Relaxed surfaces of Li15Al16O32 (R-3m)

Miller indices refer to the conventional cell with roughly a = 11.2 Å, c = 14.1 Å. A slab's termination, or an adsorbate's site, needn't be the most stable one. Unless it was free, the lattice is the bulk crystal's, which may come from another functional.

A (10-11) slab (32 Al, 30 Li and 64 O atoms), relaxed in r2SCAN with the first 63 atoms held:
126
Lattice="8.0043 0 0 -0.1576 8.0027 0 0 0 28.2957" pbc="T T F"
O 1.985 0.058 11.031
O 3.904 2.068 11.029
O 5.856 4.059 11.029
O 7.828 6.017 11.031
Al 3.845 0.155 11.126
Li 1.741 2.09 11.126
Al 5.829 2.133 11.122
Li 3.766 4.156 11.126
Al 7.768 4.156 11.126
Al 1.702 6.179 11.13
Li 5.791 6.221 11.126
O 5.704 0.251 11.221
O 7.708 2.295 11.221
O 1.676 4.253 11.223
O 3.627 6.244 11.223
O 3.904 0.094 13.041
O 5.867 2.096 13.03
O 7.829 4.097 13.041
O 1.778 6.105 13.036
Li 1.741 0.192 13.062
Al 5.829 0.189 13.104
Li 3.767 2.183 13.116
Al 7.772 2.171 13.104
Al 1.721 4.194 13.123
Li 5.738 4.194 13.116
Al 3.687 6.199 13.123
Li 7.689 6.259 13.062
O 1.671 2.284 13.215
O 3.628 4.29 13.221
O 5.596 6.287 13.215
O 7.708 0.291 13.264
O 5.856 0.133 15.031
O 7.829 2.146 15.031
O 1.784 4.137 15.033
O 3.745 6.137 15.033
Li 3.766 0.232 15.127
Al 7.768 0.232 15.127
Al 1.721 2.229 15.127
Li 5.738 2.222 15.126
Al 3.687 4.233 15.127
Li 7.689 4.233 15.127
Li 1.636 6.245 15.127
Al 5.652 6.238 15.127
O 1.676 0.331 15.222
O 3.628 2.329 15.221
O 5.589 4.329 15.221
O 7.549 6.321 15.222
O 7.828 0.173 16.989
O 1.778 2.179 17.038
O 3.745 4.176 17.032
O 5.703 6.182 17.038
Al 1.702 0.275 17.149
Al 3.687 2.267 17.131
Li 1.636 4.272 17.138
Al 5.652 4.272 17.131
Li 3.607 6.283 17.138
Al 7.606 6.295 17.149
Li 5.791 0.272 17.192
O 3.627 0.369 17.212
Li 7.689 2.208 17.192
O 5.596 2.361 17.217
O 7.549 4.369 17.212
O 1.507 6.371 17.223
O 0.013 1.95 6.962
O 1.968 3.957 7.006
O 3.929 5.957 7.006
O 5.897 7.951 6.962
Li 3.954 0.048 7.084
Li 5.926 2.037 7.068
Li 7.876 4.048 7.084
Li 1.83 6.054 7.074
Al 7.876 0.126 7.198
O 1.8 0.211 7.176
Al 1.823 2.131 7.227
O 3.749 2.214 7.196
Al 3.785 4.137 7.238
O 5.706 4.211 7.196
Al 5.752 6.138 7.227
O 7.671 6.199 7.176
O 7.983 0.02 9.019
Al 1.861 0.117 9.145
O 1.928 2.025 9.076
Al 3.849 2.107 9.13
O 3.9 4.024 9.08
Al 5.815 4.113 9.13
O 5.86 6.035 9.076
Al 7.767 6.139 9.145
Li 5.953 0.126 9.226
O 3.783 0.215 9.193
Li 7.838 2.049 9.226
O 5.755 2.206 9.201
Li 1.78 4.127 9.166
O 7.706 4.216 9.193
Li 3.755 6.142 9.166
O 1.663 6.217 9.206
O 3.749 2.218 19.044
O 5.703 4.211 19.044
O 1.831 0.211 19.054
Al 3.69 0.308 19.128
Li 1.605 2.228 19.11
Al 5.667 2.291 19.123
Li 3.622 4.297 19.095
Al 7.611 4.307 19.128
O 7.672 6.167 19.054
Al 1.54 6.339 19.135
Li 5.651 6.354 19.11
O 5.557 0.401 19.183
O 7.555 2.439 19.183
O 1.524 4.403 19.174
O 3.474 6.392 19.174
Al 5.738 0.288 21.013
O 5.74 2.22 21.038
Al 7.671 2.26 21.013
Al 1.631 4.286 21.012
Al 3.594 6.288 21.012
O 3.799 0.197 21.08
O 7.725 4.201 21.08
O 1.662 6.218 21.057
Li 1.558 0.357 21.152
Li 3.588 2.364 21.174
O 1.494 2.457 21.217
Li 5.554 4.369 21.174
Li 7.52 6.438 21.152
O 5.42 6.461 21.217
O 3.443 4.472 21.263
O 7.499 0.495 21.429

A (10-11) slab (32 Al, 30 Li and 64 O atoms), relaxed in r2SCAN with the first 62 atoms held:
126
Lattice="8.0043 0 0 -0.1576 8.0027 0 0 0 28.2557" pbc="T T F"
O 1.935 2.025 11.038
O 3.903 4.021 11.032
O 5.861 6.028 11.038
Al 1.86 0.12 11.149
Al 3.845 2.113 11.131
Li 1.793 4.118 11.138
Al 5.81 4.117 11.131
Li 3.765 6.129 11.138
Al 7.763 6.141 11.149
Li 5.948 0.117 11.192
O 3.785 0.215 11.212
Li 7.847 2.053 11.192
O 5.754 2.207 11.217
O 7.706 4.214 11.212
O 1.664 6.216 11.223
O 1.985 0.058 13.032
O 3.904 2.068 13.03
O 5.856 4.059 13.03
O 7.828 6.017 13.032
Al 3.845 0.155 13.127
Li 1.741 2.09 13.127
Al 5.829 2.133 13.123
Li 3.766 4.156 13.127
Al 7.768 4.156 13.127
Al 1.702 6.179 13.131
Li 5.791 6.221 13.127
O 5.704 0.251 13.222
O 7.708 2.295 13.222
O 1.676 4.253 13.224
O 3.627 6.244 13.224
O 3.904 0.094 15.042
O 5.867 2.096 15.031
O 7.829 4.097 15.042
O 1.778 6.105 15.037
Li 1.741 0.192 15.063
Al 5.829 0.189 15.105
Li 3.767 2.183 15.117
Al 7.772 2.171 15.105
Al 1.721 4.194 15.124
Li 5.738 4.194 15.117
Al 3.687 6.199 15.124
Li 7.689 6.259 15.063
O 1.671 2.284 15.216
O 3.628 4.29 15.222
O 5.596 6.287 15.216
O 7.708 0.291 15.266
O 5.856 0.133 17.032
O 7.829 2.146 17.032
O 1.784 4.137 17.034
O 3.745 6.137 17.034
Li 3.766 0.232 17.128
Al 7.768 0.232 17.128
Al 1.721 2.229 17.128
Li 5.738 2.222 17.127
Al 3.687 4.233 17.128
Li 7.689 4.233 17.128
Li 1.636 6.245 17.128
Al 5.652 6.238 17.128
O 1.676 0.331 17.223
O 3.628 2.329 17.222
O 5.589 4.329 17.222
O 7.549 6.321 17.223
O 6.048 1.918 6.996
O 0.007 3.918 6.993
O 1.969 5.917 7
O 3.929 7.919 6.993
Li 2.002 0.01 7.066
Li 3.956 2.008 7.069
Li 5.917 4.008 7.069
Li 7.876 6.001 7.066
Al 5.905 0.094 7.227
O 7.832 0.169 7.183
Al 7.869 2.097 7.227
O 1.792 2.173 7.191
Al 1.825 4.096 7.233
O 3.751 4.17 7.198
Al 3.788 6.097 7.233
O 5.709 6.169 7.191
Al 7.938 0.065 9.109
O -0.022 1.986 9.07
Al 1.885 2.07 9.126
O 1.936 3.986 9.081
Al 3.849 4.074 9.128
O 3.899 5.988 9.081
Al 5.814 6.077 9.126
O 5.86 7.986 9.07
Li 3.914 0.089 9.172
O 1.838 0.175 9.192
Li 5.884 2.079 9.165
O 3.787 2.174 9.208
Li 7.835 4.088 9.172
O 5.747 4.174 9.208
Li 1.787 6.096 9.162
O 7.708 6.162 9.192
O 7.995 0.009 10.972
O 7.825 0.176 19.004
Al 1.699 0.278 19.141
Li 5.784 0.261 19.148
O 1.776 2.176 19.056
Li 7.7 2.215 19.148
Al 3.681 2.273 19.138
O 3.746 4.175 19.051
Li 1.655 4.252 19.125
Al 5.647 4.278 19.138
O 5.706 6.184 19.056
Li 3.628 6.264 19.125
Al 7.602 6.298 19.141
O 3.629 0.366 19.173
O 5.6 2.357 19.19
O 7.552 4.367 19.173
O 1.506 6.372 19.184
Al 3.718 0.246 21.023
Al 5.73 2.23 21.045
Al 7.673 4.281 21.023
Al 1.596 6.283 21.04
O 1.86 0.174 21.061
O 3.78 2.189 21.06
O 5.733 4.18 21.06
O 7.709 6.14 21.061
Li 3.563 4.354 21.199
O 5.484 0.454 21.291
Li 1.454 2.17 21.27
O 7.501 2.511 21.291
O 1.487 4.45 21.256
O 3.427 6.428 21.256
Li 5.706 6.506 21.27
